Relaxed surfaces of TiB2O5 (Amm2)

Miller indices refer to the conventional cell with roughly a = 3.1 Å, b = 12.5 Å, c = 4.2 Å. A slab's termination, or an adsorbate's site, needn't be the most stable one. Unless it was free, the lattice is the bulk crystal's, which may come from another functional.

A (100) slab (16 B, 40 O and 8 Ti atoms), relaxed in r2SCAN with the first 28 atoms held:
64
Lattice="6.7782 0 0 -2.6423 8.041 0 0 0 27.0932" pbc="T T F"
O 3.766 0.383 11.997
B 2.452 0.756 11.997
O 2.197 2.095 11.997
O 4.397 3.097 11.997
B 3.034 3.175 11.997
O 0.08 3.905 11.997
O 2.445 4.404 11.997
B 1.131 4.776 11.997
O 0.876 6.115 11.997
O 3.076 7.117 11.997
B 1.713 7.195 11.997
O -1.241 7.926 11.997
O -0.531 1.616 13.547
Ti -1.042 3.17 13.547
O -1.852 5.637 13.547
Ti -2.363 7.19 13.547
O 3.766 0.383 15.096
B 2.452 0.756 15.096
O 2.197 2.095 15.096
O 4.397 3.097 15.096
B 3.034 3.175 15.096
O 0.08 3.905 15.096
O 2.445 4.404 15.096
B 1.131 4.776 15.096
O 0.876 6.115 15.096
O 3.076 7.117 15.096
B 1.713 7.195 15.096
O -1.241 7.926 15.096
O 6.306 1.234 7.041
Ti 5.967 2.198 8.3
O 2.367 4.407 8.338
O 2.153 2.082 8.514
B 2.954 3.196 8.549
O 3.819 0.431 8.645
B 1.083 4.819 8.561
O 0.859 6.161 8.588
B 2.493 0.777 8.813
O 4.288 3.159 8.848
O 0.039 3.966 8.809
B 1.709 7.205 8.832
O 2.965 7.092 9.303
O -1.095 8.008 9.323
O 6.13 1.932 10.166
O -1.78 5.461 10.402
Ti -2.326 7.134 10.381
Ti 5.58 3.64 10.497
Ti 4.258 7.661 16.596
O -0.459 1.441 16.691
Ti -1.004 3.114 16.712
O 4.809 5.952 16.927
O 4.286 3.072 17.79
O 0.226 3.987 17.77
O 2.967 7.179 18.245
B 3.03 3.185 18.262
B 1.172 4.797 18.28
O -1.282 7.987 18.284
O 2.498 4.452 18.448
B 2.404 0.799 18.533
O 2.18 2.14 18.505
B 1.633 7.216 18.544
O 0.832 6.103 18.579
O 3.688 0.386 18.755
Ti 4.646 6.218 18.793
O 4.984 5.255 20.052

A (100) slab (8 B, 20 O and 4 Ti atoms), relaxed in r2SCAN with the first 16 atoms held:
32
Lattice="4.232 0 0 2.116 6.4394 0 0 0 25.544" pbc="T T F"
O 0.547 1.296 10.448
B 4.279 2.566 10.448
O 2.928 2.742 10.448
O 5.044 3.698 10.448
B 2.163 3.874 10.448
O 2.663 5.144 10.448
Ti 0.895 0 11.997
O 2.531 0 11.997
O 0.547 1.296 13.547
B 4.279 2.566 13.547
O 2.928 2.742 13.547
O 5.044 3.698 13.547
B 2.163 3.874 13.547
O 2.663 5.144 13.547
Ti 0.895 0 15.096
O 2.531 0 15.096
O 2.841 2.732 6.887
O 4.957 3.707 6.887
B 4.178 2.617 7.148
B 2.062 3.823 7.148
O 4.651 1.479 7.702
O 2.535 4.96 7.702
Ti 0.776 0 8.783
O 2.495 0 8.803
O 0.518 1.34 16.692
O 2.634 5.1 16.692
B 4.224 2.594 16.767
O 2.87 2.72 16.837
O 4.986 3.719 16.837
B 2.108 3.846 16.767
Ti 0.843 0 18.041
O 2.45 0 18.6

A (120) slab (8 B, 20 O and 4 Ti atoms), relaxed in r2SCAN:
32
Lattice="4.232 0 0 2.116 7.146 0 0 0 24.7444" pbc="T T F"
O 2.856 5.405 7.792
O 4.687 3.955 7.899
B 4.209 5.212 7.904
O 2.459 2.066 7.951
O 4.976 6.33 8.084
B 2.085 6.404 8.297
Ti 0.862 2.227 8.353
O 0.478 0.317 9.014
O 4.89 2.534 10.296
B 4.36 3.723 10.714
O 2.58 0.661 10.946
O 3.011 3.805 10.899
Ti 0.942 0.653 10.97
O 5.127 4.818 10.97
B 2.232 4.884 11.226
O 2.731 6.002 11.811
O 0.615 1.144 12.934
B 4.348 2.262 13.518
O 3.011 2.328 13.774
O 5.127 3.341 13.845
Ti 3.058 6.493 13.775
O 4.696 6.485 13.798
B 2.244 3.423 14.03
O 2.774 4.612 14.448
O 2.594 6.829 15.73
B 4.201 0.742 16.448
Ti 2.978 4.919 16.392
O 2.86 0.816 16.66
B 2.093 1.934 16.84
O 2.571 3.191 16.845
O 4.575 5.08 16.794
O 0.74 1.741 16.952
